Relaxed point defects in TiSbCo (F-43m)

Each is one defect in a periodic cell, named by the atoms that it adds and removes. Nearby atoms may have rearranged, and its site needn't be the most stable one. Unless it was free, the lattice is the bulk crystal's, which may come from another functional.

Fe in place of one Co atom (Co35FeSb36Ti36, charge -1), relaxed in r2SCAN:
108
Lattice="0 -5.853 11.706 11.706 0 5.853 -5.853 11.706 0" pbc="T T T"
Ti 0.014 0.015 0.016
Fe 1.463 1.465 1.464
Co -1.473 4.403 1.456
Sb 0.002 0.002 2.925
Ti 2.915 0.013 2.914
Sb 5.844 -0.003 2.927
Ti 0.014 2.914 2.914
Sb 2.925 2.924 2.924
Sb -0.001 5.845 2.927
Ti 2.927 5.849 2.927
Ti -2.925 5.858 2.929
Sb -2.926 8.788 2.929
Ti 0.001 8.775 2.927
Co 1.455 -1.472 4.401
Co -1.474 1.456 4.401
Co 4.402 1.472 4.4
Co 1.473 4.4 4.399
Co -1.463 7.317 4.393
Co 4.391 7.319 4.391
Co 1.464 10.241 4.39
Sb 2.929 -0.001 5.844
Sb 0 2.927 5.843
Ti 2.93 2.928 5.849
Ti 0.001 0 5.851
Ti 5.859 0 5.854
Sb 8.788 -0.001 5.853
Ti -2.925 2.928 5.854
Sb 5.859 2.931 5.856
Ti 8.785 2.929 5.854
Sb -2.927 5.854 5.856
Ti 0.001 5.853 5.853
Sb 2.93 5.856 5.856
Ti 5.855 5.859 5.855
Ti -2.926 8.78 5.858
Sb 0 8.779 5.854
Ti 2.927 8.781 5.854
Sb 5.852 8.791 5.854
Co 4.392 -1.463 7.317
Co 1.465 1.465 7.314
Co 7.319 1.466 7.319
Co -1.462 4.39 7.315
Co 4.394 4.393 7.319
Co -4.391 7.315 7.319
Co 1.464 7.316 7.318
Co 7.315 7.32 7.318
Co 4.379 10.234 7.327
Ti -0.001 -2.927 8.785
Sb 2.927 -2.927 8.788
Ti 5.854 -2.926 8.78
Sb -0.002 0.002 8.773
Ti 2.929 0 8.776
Sb 5.855 0 8.778
Ti 8.784 0.001 8.781
Sb -2.925 2.925 8.776
Ti 0.002 2.925 8.775
Sb 2.929 2.925 8.776
Ti 5.859 2.928 8.781
Sb 8.79 2.93 8.781
Sb 0.002 5.849 8.776
Ti -2.926 5.853 8.785
Ti 2.928 5.853 8.781
Sb 5.854 5.857 8.782
Sb 2.923 8.776 8.784
Ti 5.853 8.785 8.783
Co 1.456 -1.453 10.232
Co 7.314 -1.464 10.244
Co -1.463 1.464 10.238
Co 4.392 1.465 10.241
Co -4.382 4.381 10.234
Co 1.466 4.387 10.24
Co 7.316 4.393 10.245
Co -1.453 7.308 10.233
Co 4.387 7.314 10.247
Sb 0.001 -2.928 11.708
Ti 2.914 -2.941 11.72
Sb 5.841 -2.927 11.706
Ti 8.774 -2.927 11.708
Sb 11.701 -2.93 11.712
Sb -2.929 0.007 11.704
Ti 0.001 -0.004 11.705
Sb 2.928 -0.01 11.703
Ti 5.853 0 11.705
Sb 8.775 -0.003 11.708
Ti -2.926 2.931 11.706
Sb 0.003 2.92 11.702
Ti 2.928 2.921 11.705
Sb 5.852 2.927 11.706
Sb -2.929 5.855 11.709
Ti -0.004 5.851 11.705
Sb 2.922 5.85 11.707
Ti 5.852 5.853 11.712
Co 7.313 -4.39 13.168
Co 4.4 -1.452 13.177
Co 10.238 -1.463 13.17
Co 1.465 1.462 13.168
Co 7.316 1.465 13.169
Co -1.453 4.379 13.161
Co 4.387 4.389 13.169
Ti 5.85 -2.926 14.633
Sb 8.772 -2.925 14.63
Sb 5.854 0.004 14.635
Ti 8.78 0.001 14.632
Sb 2.925 2.924 14.632
Ti 5.853 2.928 14.634
Ti 2.922 5.852 14.634
Sb 5.849 5.852 14.643
Co 10.231 -4.381 16.086
Co 7.316 -1.457 16.097
